Relaxed structures from a DFT study of the etch step *Ga + *OH + HBr(g) → *Ga-Br + H2O(g) (HBr turning OH into H2O, with its Br going to Ga) on amorphous InGaZnO4 with 6.9 OH per nm²

They can include metastable forms and reference structures, such as a clean host or a free molecule. Learned potentials proposed many of the starting structures, and made any amorphous part.

A slab (BrGa12H15In12O55Zn12), relaxed in r2SCAN+rVV10 with the first 49 atoms held:
107
Lattice="10.829 0 0 0.3179 10.7511 0 0 0 27.5" pbc="T T F"
H 6.159 1.301 6.038
H 9.985 6.903 6
O 6.706 1.677 6.732
H 1.831 8.44 6.737
O 10.09 6.826 6.95
O 8.868 9.608 7.05
H 6.772 5.285 7.134
O 2.513 8.651 7.381
H 3.297 10.146 7.561
Zn 3.717 7.121 7.902
Zn 6.086 3.032 8.03
O 6.423 4.947 7.963
O 2.601 5.678 8.016
In 7.698 0.346 8.124
Zn 0.766 6.134 8.088
Ga 9.493 8.29 8.071
O 3.888 10.652 8.162
O 5.386 7.717 8.442
O 4.489 2.702 9.114
O 0.259 7.92 9.051
O 1.716 3.176 9.243
Zn 1.709 9.127 9.236
Ga 4.83 9.322 9.173
O 7.258 2.042 9.269
In 2.622 1.39 9.402
H 9.552 5.044 9.396
O 10.501 5.272 9.447
O 6.345 10.305 9.376
O 8.415 7.617 9.45
In 3.377 4.463 9.578
In 6.727 6.307 9.645
O 9.246 10.389 9.787
O 0.994 0.127 9.881
O 3.435 8.629 10.243
In 5.629 1.426 10.6
O 8.09 4.944 10.619
O 4.987 5.459 10.582
Ga 10.218 0.599 10.681
O 9.913 2.411 10.734
Zn 8.079 2.971 10.749
In 10.23 7.105 10.838
In 7.68 9.351 10.783
In 0.573 3.853 10.89
O 3.678 0.929 11.12
O 2.184 5.177 11.183
Zn 4.381 7.154 11.381
O 6.287 7.765 11.385
O 6.467 2.804 11.964
Zn 2.419 8.977 11.968
O 0.564 8.507 11.879
O 6.587 0.078 11.968
O 1.535 2.367 12.127
O 10.399 5.535 12.214
Zn 5.675 4.577 12.29
Ga 8.675 4.981 12.434
O 8.768 8.321 12.434
O 9.96 0.342 12.519
Ga 2.89 1.19 12.862
O 3.3 7.321 12.902
Ga 7.12 7.551 13.096
Ga 10.274 9.335 13.081
O 8.91 3.3 13.191
O 7.18 5.719 13.212
In 2.311 5.439 13.271
O 3.038 10.109 13.329
In 10.744 2.165 13.446
In 6.521 1.254 13.597
O 4.253 4.602 13.65
O 4.438 1.653 13.88
O 5.989 8.503 14.18
Zn 4.087 8.611 14.16
O 1.627 1.342 14.456
O 0.973 4.067 14.559
Ga 4.724 3.244 14.764
O 1.269 6.611 14.766
O 10.793 9.636 14.825
O 6.589 2.938 15.006
Ga 8.385 3.347 14.99
O 7.414 0.039 15.059
H 1.808 7.304 15.216
Zn 1.873 10.307 15.19
O 9.725 2.114 15.441
O 8.359 7.903 15.394
O 9.097 4.928 15.534
Ga 7.024 9.176 15.562
Zn 9.209 0.316 15.74
Ga 0.162 5.378 15.692
O 2.84 8.668 15.694
In 1.528 2.584 16.086
Zn 10.257 8.423 16.22
O 3.629 3.165 16.281
Ga 8.446 6.393 16.475
H 3.221 8.586 16.576
H 3.771 3.914 16.886
O 10.28 6.677 16.915
O 1.402 0.713 17.016
O 6.145 9.035 17.139
O 0.911 4.314 17.237
O 9.913 10.026 17.346
H 5.913 9.879 17.534
H 0.647 0.48 17.573
O 7.075 6.085 17.563
H 2.108 5.251 17.727
H 6.581 6.906 17.698
H 0.292 4.292 17.977
Br 3.378 5.983 18.021
H 9.243 9.939 18.03

A slab (BrGa12H15In12O55Zn12), relaxed in r2SCAN+rVV10 with the first 49 atoms held:
107
Lattice="10.829 0 0 0.3179 10.7511 0 0 0 27.5" pbc="T T F"
H 6.159 1.301 6.038
H 9.985 6.903 6
O 6.706 1.677 6.732
H 1.831 8.44 6.737
O 10.09 6.826 6.95
O 8.868 9.608 7.05
H 6.772 5.285 7.134
O 2.513 8.651 7.381
H 3.297 10.146 7.561
Zn 3.717 7.121 7.902
Zn 6.086 3.032 8.03
O 6.423 4.947 7.963
O 2.601 5.678 8.016
In 7.698 0.346 8.124
Zn 0.766 6.134 8.088
Ga 9.493 8.29 8.071
O 3.888 10.652 8.162
O 5.386 7.717 8.442
O 4.489 2.702 9.114
O 0.259 7.92 9.051
O 1.716 3.176 9.243
Zn 1.709 9.127 9.236
Ga 4.83 9.322 9.173
O 7.258 2.042 9.269
In 2.622 1.39 9.402
H 9.552 5.044 9.396
O 10.501 5.272 9.447
O 6.345 10.305 9.376
O 8.415 7.617 9.45
In 3.377 4.463 9.578
In 6.727 6.307 9.645
O 9.246 10.389 9.787
O 0.994 0.127 9.881
O 3.435 8.629 10.243
In 5.629 1.426 10.6
O 8.09 4.944 10.619
O 4.987 5.459 10.582
Ga 10.218 0.599 10.681
O 9.913 2.411 10.734
Zn 8.079 2.971 10.749
In 10.23 7.105 10.838
In 7.68 9.351 10.783
In 0.573 3.853 10.89
O 3.678 0.929 11.12
O 2.184 5.177 11.183
Zn 4.381 7.154 11.381
O 6.287 7.765 11.385
O 6.467 2.804 11.964
Zn 2.419 8.977 11.968
O 0.568 8.501 11.883
O 6.59 0.081 11.966
O 1.54 2.358 12.113
O 10.4 5.533 12.213
Zn 5.678 4.581 12.289
Ga 8.678 4.974 12.438
O 8.775 8.318 12.425
O 9.96 0.34 12.519
Ga 2.891 1.191 12.862
O 3.296 7.319 12.903
Ga 7.131 7.549 13.092
Ga 10.277 9.333 13.083
O 8.904 3.289 13.196
O 7.183 5.717 13.212
In 2.293 5.439 13.275
O 3.041 10.11 13.326
In 10.746 2.169 13.426
In 6.533 1.252 13.597
O 4.253 4.614 13.66
O 4.443 1.647 13.887
Zn 4.1 8.612 14.149
O 5.999 8.515 14.155
O 1.626 1.342 14.452
O 0.952 4.074 14.526
Ga 4.734 3.245 14.744
O 1.321 6.598 14.831
O 10.81 9.627 14.823
O 7.435 0.034 15.05
O 6.595 2.935 15.009
Ga 8.397 3.346 15.002
Zn 1.892 10.295 15.179
H 1.856 7.289 15.28
O 9.754 2.114 15.448
O 8.365 7.909 15.373
O 9.108 4.925 15.535
Ga 7.023 9.176 15.552
Zn 9.221 0.314 15.744
Ga 0.189 5.37 15.743
O 2.912 8.69 15.73
In 1.414 2.561 16.085
Zn 10.252 8.418 16.215
O 3.622 3.169 16.288
Ga 8.438 6.39 16.454
H 3.385 8.758 16.568
H 3.636 3.992 16.797
O 10.259 6.681 16.929
O 1.398 0.68 17.003
O 6.069 8.995 17.077
O 0.972 4.305 17.177
O 9.929 10.025 17.346
H 4.477 2.083 17.438
O 7.007 6.111 17.476
H 5.908 9.831 17.531
H 0.659 0.419 17.569
H 6.547 6.953 17.605
H 0.525 4.371 18.026
H 9.265 9.957 18.036
Br 5.211 1.373 18.476

A slab (BrGa12H13In12O54Zn12), relaxed in r2SCAN+rVV10 with the first 49 atoms held:
104
Lattice="10.829 0 0 0.3179 10.7511 0 0 0 27.5" pbc="T T F"
H 6.159 1.301 6.038
H 9.985 6.903 6
O 6.706 1.677 6.732
H 1.831 8.44 6.737
O 10.09 6.826 6.95
O 8.868 9.608 7.05
H 6.772 5.285 7.134
O 2.513 8.651 7.381
H 3.297 10.146 7.561
Zn 3.717 7.121 7.902
Zn 6.086 3.032 8.03
O 6.423 4.947 7.963
O 2.601 5.678 8.016
In 7.698 0.346 8.124
Zn 0.766 6.134 8.088
Ga 9.493 8.29 8.071
O 3.888 10.652 8.162
O 5.386 7.717 8.442
O 4.489 2.702 9.114
O 0.259 7.92 9.051
O 1.716 3.176 9.243
Zn 1.709 9.127 9.236
Ga 4.83 9.322 9.173
O 7.258 2.042 9.269
In 2.622 1.39 9.402
H 9.552 5.044 9.396
O 10.501 5.272 9.447
O 6.345 10.305 9.376
O 8.415 7.617 9.45
In 3.377 4.463 9.578
In 6.727 6.307 9.645
O 9.246 10.389 9.787
O 0.994 0.127 9.881
O 3.435 8.629 10.243
In 5.629 1.426 10.6
O 8.09 4.944 10.619
O 4.987 5.459 10.582
Ga 10.218 0.599 10.681
O 9.913 2.411 10.734
Zn 8.079 2.971 10.749
In 10.23 7.105 10.838
In 7.68 9.351 10.783
In 0.573 3.853 10.89
O 3.678 0.929 11.12
O 2.184 5.177 11.183
Zn 4.381 7.154 11.381
O 6.287 7.765 11.385
O 6.467 2.804 11.964
Zn 2.419 8.977 11.968
O 0.558 8.509 11.884
O 6.573 0.072 11.964
O 1.546 2.36 12.114
O 10.4 5.538 12.21
Zn 5.675 4.575 12.289
Ga 8.68 4.981 12.436
O 9.973 0.342 12.524
O 8.756 8.318 12.467
Ga 2.902 1.189 12.865
O 3.306 7.317 12.906
Ga 7.098 7.543 13.079
Ga 10.272 9.338 13.095
O 8.911 3.295 13.183
O 7.183 5.718 13.215
In 2.315 5.425 13.277
O 3.06 10.103 13.322
In 10.763 2.178 13.441
In 6.552 1.262 13.588
O 4.272 4.606 13.661
O 4.461 1.652 13.876
O 6.006 8.468 14.224
Zn 4.094 8.612 14.162
O 1.64 1.328 14.448
O 0.98 4.057 14.521
Ga 4.747 3.237 14.763
O 1.321 6.589 14.81
O 10.804 9.592 14.842
O 7.841 10.733 14.935
O 6.617 2.933 15.019
Ga 8.416 3.36 14.988
Zn 1.882 10.289 15.185
H 1.844 7.288 15.262
O 9.751 2.119 15.437
O 9.139 4.948 15.508
Ga 7.026 9.22 15.572
Zn 9.257 0.313 15.73
Ga 0.22 5.356 15.735
O 8.319 7.928 15.659
O 2.874 8.668 15.723
In 1.522 2.559 16.086
O 3.631 3.197 16.27
Zn 10.257 8.426 16.294
Ga 8.498 6.339 16.574
H 3.332 8.765 16.567
H 3.673 3.992 16.814
O 1.398 0.676 16.998
O 10.324 6.66 16.966
O 0.994 4.288 17.167
O 9.954 10.07 17.372
H 0.638 0.441 17.547
Br 5.761 9.666 17.458
O 7.134 5.912 17.645
H 0.575 4.372 18.028
H 9.259 10.013 18.033
H 7.26 5.073 18.096

A slab (BrGa12H13In12O54Zn12), relaxed in r2SCAN+rVV10 with the first 49 atoms held:
104
Lattice="10.829 0 0 0.3179 10.7511 0 0 0 27.5" pbc="T T F"
H 6.16 1.3 6.04
H 9.98 6.9 6
O 6.71 1.68 6.73
H 1.83 8.44 6.74
O 10.09 6.83 6.95
O 8.87 9.61 7.05
H 6.77 5.29 7.13
O 2.51 8.65 7.38
H 3.3 10.15 7.56
Zn 3.72 7.12 7.9
Zn 6.09 3.03 8.03
O 6.42 4.95 7.96
O 2.6 5.68 8.02
In 7.7 0.35 8.12
Zn 0.77 6.13 8.09
Ga 9.49 8.29 8.07
O 3.89 10.65 8.16
O 5.39 7.72 8.44
O 0.26 7.92 9.05
O 4.49 2.7 9.11
O 1.72 3.18 9.24
Zn 1.71 9.13 9.24
Ga 4.83 9.32 9.17
O 7.26 2.04 9.27
In 2.62 1.39 9.4
H 9.55 5.04 9.4
O 10.5 5.27 9.45
O 8.42 7.62 9.45
O 6.35 10.31 9.38
In 3.38 4.46 9.58
In 6.73 6.31 9.65
O 9.25 10.39 9.79
O 0.99 0.13 9.88
O 3.44 8.63 10.24
In 5.63 1.43 10.6
O 8.09 4.94 10.62
O 4.99 5.46 10.58
Ga 10.22 0.6 10.68
O 9.91 2.41 10.73
Zn 8.08 2.97 10.75
In 10.23 7.1 10.84
In 7.68 9.35 10.78
In 0.57 3.85 10.89
O 3.68 0.93 11.12
O 2.18 5.18 11.18
Zn 4.38 7.15 11.38
O 6.29 7.77 11.38
O 6.47 2.8 11.96
Zn 2.42 8.98 11.97
O 0.565 8.502 11.885
O 6.578 0.071 11.969
O 1.542 2.358 12.111
O 10.398 5.533 12.213
Zn 5.677 4.572 12.289
Ga 8.679 4.973 12.44
O 9.975 0.342 12.523
O 8.764 8.319 12.452
Ga 2.901 1.193 12.864
O 3.307 7.318 12.906
Ga 7.112 7.543 13.078
Ga 10.278 9.337 13.087
O 8.908 3.287 13.188
O 7.181 5.717 13.21
In 2.312 5.424 13.275
O 3.056 10.107 13.324
In 10.762 2.177 13.443
In 6.547 1.264 13.587
O 4.268 4.602 13.657
O 4.458 1.653 13.874
O 6.005 8.48 14.208
Zn 4.094 8.616 14.155
O 1.643 1.336 14.45
O 0.981 4.06 14.52
Ga 4.744 3.239 14.765
O 1.325 6.589 14.817
O 10.81 9.606 14.833
O 7.489 0.013 14.99
O 6.612 2.931 15.007
Ga 8.411 3.35 14.998
Zn 1.884 10.295 15.181
H 1.853 7.283 15.268
O 9.752 2.114 15.44
O 9.138 4.938 15.499
O 8.364 7.909 15.514
Ga 7.061 9.196 15.543
Zn 9.255 0.314 15.743
Ga 0.217 5.352 15.736
O 2.889 8.679 15.725
In 1.516 2.563 16.09
O 3.63 3.175 16.27
Zn 10.276 8.414 16.259
Ga 8.487 6.348 16.511
H 3.336 8.769 16.575
H 3.739 3.903 16.891
O 10.305 6.661 16.949
O 1.399 0.674 16.996
O 0.974 4.282 17.177
O 9.941 10.038 17.36
H 0.65 0.436 17.558
O 7.122 5.861 17.55
Br 5.898 9.346 17.558
H 6.612 6.63 17.829
H 0.504 4.337 18.014
H 9.254 9.978 18.03

A slab (BrGa12H13In12O54Zn12), relaxed in r2SCAN+rVV10 with the first 49 atoms held:
104
Lattice="10.829 0 0 0.3179 10.7511 0 0 0 27.5" pbc="T T F"
H 6.159 1.301 6.038
H 9.985 6.903 6
O 6.706 1.677 6.732
H 1.831 8.44 6.737
O 10.09 6.826 6.95
O 8.868 9.608 7.05
H 6.772 5.285 7.134
O 2.513 8.651 7.381
H 3.297 10.146 7.561
Zn 3.717 7.121 7.902
Zn 6.086 3.032 8.03
O 6.423 4.947 7.963
O 2.601 5.678 8.016
In 7.698 0.346 8.124
Zn 0.766 6.134 8.088
Ga 9.493 8.29 8.071
O 3.888 10.652 8.162
O 5.386 7.717 8.442
O 4.489 2.702 9.114
O 0.259 7.92 9.051
O 1.716 3.176 9.243
Zn 1.709 9.127 9.236
Ga 4.83 9.322 9.173
O 7.258 2.042 9.269
In 2.622 1.39 9.402
H 9.552 5.044 9.396
O 10.501 5.272 9.447
O 6.345 10.305 9.376
O 8.415 7.617 9.45
In 3.377 4.463 9.578
In 6.727 6.307 9.645
O 9.246 10.389 9.787
O 0.994 0.127 9.881
O 3.435 8.629 10.243
In 5.629 1.426 10.6
O 8.09 4.944 10.619
O 4.987 5.459 10.582
Ga 10.218 0.599 10.681
O 9.913 2.411 10.734
Zn 8.079 2.971 10.749
In 10.23 7.105 10.838
In 7.68 9.351 10.783
In 0.573 3.853 10.89
O 3.678 0.929 11.12
O 2.184 5.177 11.183
Zn 4.381 7.154 11.381
O 6.287 7.765 11.385
O 6.467 2.804 11.964
Zn 2.419 8.977 11.968
O 0.558 8.508 11.888
O 6.581 0.074 11.969
O 1.541 2.358 12.116
O 10.402 5.539 12.21
Zn 5.676 4.574 12.289
Ga 8.683 4.979 12.438
O 9.966 0.34 12.526
O 8.758 8.315 12.476
Ga 2.896 1.19 12.867
O 3.302 7.321 12.902
Ga 7.095 7.538 13.067
Ga 10.277 9.337 13.1
O 8.907 3.292 13.185
O 7.185 5.714 13.213
In 2.315 5.433 13.277
O 3.051 10.108 13.322
In 10.755 2.178 13.442
In 6.546 1.263 13.594
O 4.27 4.613 13.66
O 4.452 1.656 13.883
O 6.006 8.441 14.204
Zn 4.095 8.615 14.164
O 1.624 1.328 14.452
O 0.983 4.07 14.517
Ga 4.744 3.248 14.762
O 1.337 6.603 14.829
O 10.783 9.598 14.856
O 7.449 0.015 15.024
O 6.612 2.943 15.009
Ga 8.408 3.377 14.993
Zn 1.886 10.288 15.2
H 1.865 7.288 15.295
O 9.736 2.132 15.445
O 9.133 4.997 15.443
Ga 6.913 9.239 15.609
Zn 9.223 0.322 15.729
Ga 0.221 5.37 15.726
O 2.91 8.693 15.744
O 8.256 7.996 15.812
In 1.514 2.568 16.086
O 3.634 3.181 16.274
Zn 10.227 8.459 16.335
H 3.464 8.84 16.524
Ga 8.494 6.342 16.556
H 3.723 3.937 16.864
O 5.635 9.496 16.867
O 1.43 0.693 17.015
O 10.303 6.67 16.961
O 0.959 4.291 17.165
H 5.585 10.413 17.152
O 10.002 10.123 17.389
H 0.652 0.449 17.537
Br 6.83 5.515 17.9
H 0.509 4.357 18.011
H 9.352 10.082 18.095
